Relaxed surfaces of WS8Ag2Rb8 (C2)

Miller indices refer to the conventional cell with roughly a = 13.5 Å, b = 9.0 Å, c = 11.6 Å, beta = 103.9°. A slab's termination, or an adsorbate's site, needn't be the most stable one. Unless it was free, the lattice is the bulk crystal's, which may come from another functional.

A (110) slab (4 Ag, 16 Rb, 16 S and 2 W atoms), relaxed in r2SCAN with the first 17 atoms held:
38
Lattice="8.0621 0 0 -2.3572 11.5247 0 0 0 30.8413" pbc="T T F"
S 7.365 1.592 12.869
Rb 6.014 9.939 13.119
S -1.035 6.763 13.359
Rb 2.021 5.621 13.685
Rb 4.486 0.313 13.967
Ag 1.139 2.157 14.206
Rb 6.06 3.945 14.784
S 3.79 7.9 15.351
S 2.963 2.903 15.49
S 4.54 11.222 16.324
Rb -1.125 7.434 16.625
W 3.438 9.412 16.905
S 1.296 9.876 17.042
Rb 3.302 5.484 17.737
Rb 0.737 2.003 17.793
Rb 4.582 1.539 18.059
S 6.441 4.432 18.069
S 1.387 9.09 7.71
S 3.479 1.106 8.254
Rb 4.29 8.224 9.118
W 0.923 10.652 9.161
S -1.141 10.374 9.897
Rb 5.402 2.64 10.508
Rb 1.497 2.461 10.616
Rb 0.599 7.21 10.575
S 3.423 5.362 10.671
S 2.329 10.467 10.862
Ag 5.237 6.11 11.986
S 4.204 8.646 18.813
Ag 0.16 5.161 19.405
S 2.243 0.366 20.245
Rb 1.22 8.881 20.389
S 1.994 5.706 20.721
Rb 5.133 4.676 21.214
Ag 4.193 1.015 21.387
Rb 5.206 10.748 21.371
Rb 1.144 2.872 22.208
S 6.168 1.851 22.26

A (110) slab (4 Ag, 16 Rb, 16 S and 2 W atoms), relaxed in r2SCAN with the first 17 atoms held:
38
Lattice="8.0621 0 0 -2.3572 11.5247 0 0 0 31.5177" pbc="T T F"
Rb 5.309 7.544 12.818
Rb 2.745 4.062 12.874
Rb 6.589 3.599 13.14
S 0.387 6.491 13.15
S -1.878 10.72 13.914
Ag 2.155 7.225 14.516
S 4.337 2.622 15.351
Rb 2.987 10.969 15.601
S 4 7.792 15.841
Rb -1.006 6.651 16.167
Rb 1.459 1.343 16.449
Ag 6.174 3.187 16.688
Rb 3.033 4.975 17.266
S 0.762 8.929 17.832
S -0.064 3.932 17.972
S 3.87 0.727 18.805
Rb 3.91 8.464 19.107
S 1.312 3.716 8.27
Rb 2.46 0.907 8.819
Rb 6.525 2.642 9.049
Ag 3.239 4.388 9.398
Rb -0.053 6.225 9.82
S -1.653 9.959 10.403
S 5.094 5.001 10.693
S 0.842 1.809 11.48
S 5.802 0.12 11.707
W 5.627 11.396 11.892
Rb 0.956 9.592 12.469
W 0.339 10.471 19.352
S -1.797 11.036 19.362
Rb 0.138 6.43 20.105
Rb 6.333 2.232 20.302
S 3.344 5.677 20.61
Rb 1.798 2.844 20.741
S 0.965 9.703 21.289
Ag 5.358 5.133 21.696
S -0.612 4.394 22.492
Rb 1.916 6.05 23.478

A (010) slab (6 Ag, 24 Rb, 24 S and 3 W atoms), relaxed in r2SCAN with the first 19 atoms held:
57
Lattice="11.7633 0 0 3.2311 12.9757 0 0 0 28.7918" pbc="T T F"
Rb 2.639 2.33 12.455
Rb 12.356 10.645 12.455
Rb 8.333 3.601 12.994
Rb 6.661 9.375 12.994
S 10.211 0.853 13.114
S 4.783 12.123 13.114
S 5.481 2.261 14.262
Ag 5.116 4.584 14.312
S 10.064 6.058 14.304
Rb 1.616 6.488 14.31
S 4.93 6.917 14.304
Ag 9.878 8.392 14.312
S 9.513 10.715 14.262
W 0 0 14.414
Rb 7.943 0.282 15.623
Rb 7.052 12.693 15.623
S 0.884 1.57 15.671
S 14.11 11.406 15.671
Rb 7.497 6.488 16.337
Rb 10.552 4.053 8.26
Rb 4.442 8.923 8.26
Rb 5.113 2.733 8.419
S 3.247 5.722 8.37
S 11.747 7.253 8.37
Rb 9.881 10.242 8.419
W 1.616 6.488 9.639
S 3.176 0.57 9.687
Ag 8.268 1.744 9.739
Ag 6.726 11.232 9.739
S 11.818 12.406 9.687
S 7.802 4.066 9.783
S 7.192 8.909 9.783
Rb 0 0 10.272
S 12.583 4.885 10.909
S 2.411 8.09 10.909
Rb 5.478 6.19 11.095
Rb 9.517 6.786 11.095
Rb 5.882 0 11.813
Rb 10.658 4.158 17.053
Rb 4.337 8.818 17.053
S 3.184 5.646 17.505
S 11.811 7.329 17.505
Rb 4.909 2.851 17.582
Rb 10.085 10.125 17.582
Rb 0 0 18.796
S 3.31 0.232 18.778
Ag 8.179 2.08 18.841
S 7.725 4.369 18.8
W 1.616 6.488 18.809
S 7.27 8.607 18.8
Ag 6.816 10.895 18.841
S 11.685 12.743 18.778
S 12.499 4.914 20.045
S 2.496 8.062 20.045
Rb 5.423 6.314 20.109
Rb 9.571 6.662 20.109
Rb 5.882 0 20.672

A (11-2) slab (6 Ag, 24 Rb, 24 S and 3 W atoms), relaxed in r2SCAN with the first 22 atoms held:
57
Lattice="8.0621 0 0 3.6975 17.5691 0 0 0 29.9586" pbc="T T F"
Rb 5.772 8.937 12.299
Rb 5.344 3.066 12.805
Rb 9.617 8.912 12.833
S 3.87 6.458 13.45
Rb 6.06 13.129 13.897
Rb 11.364 16.446 14.191
S 7.365 10.248 14.848
S 8.688 6.338 14.971
Ag 9.201 11.679 15.092
S 2.963 13.163 15.156
W 2.768 5.973 15.288
S 6.441 16.159 15.257
Ag 4.512 0.136 15.374
S 6.357 1.558 15.61
S 3.119 3.848 15.725
Rb 4.486 10.484 16.517
Rb 1.351 1.217 16.747
Rb 6.267 4.671 16.803
S 3.507 7.192 16.96
Rb 8.799 14.618 17.154
Rb 8.371 8.747 17.659
Rb 4.582 14.592 17.688
Rb 6.162 3.041 8.118
S 0.405 0.469 8.302
Rb 5.377 14.895 8.373
Rb 3.151 7.558 9.059
Rb 8.319 10.64 9.246
S 4.412 4.743 9.98
Ag 6.314 6.106 10.099
S 8.147 7.556 10.232
W 7.607 0.177 10.307
S 5.458 0.609 10.261
S 3.338 10.503 10.424
Ag 5.146 11.98 10.463
S 7.027 13.391 10.589
S 3.606 15.67 10.945
Rb 1.519 4.842 11.583
S 0.506 1.508 11.757
Rb 9.991 13.021 11.982
Rb 6.836 16.52 12.012
Rb 5.219 1.496 18.725
Rb 2.638 4.672 19.214
S 3.043 11.939 19.178
S 5.916 9.833 19.471
S 10.199 16.172 19.533
Ag 4.001 17.518 19.856
S 2.149 1.399 20.011
S 5.788 4.577 20.02
Ag 7.571 6.084 20.245
W 4.811 11.496 20.405
S 6.167 13.233 20.467
S 9.409 7.47 20.552
Rb 7.395 16.303 21.159
Rb 4.46 7.476 21.263
Rb 8.864 10.549 21.355
Rb 7.927 2.907 21.747
S 4.182 10.865 22.397
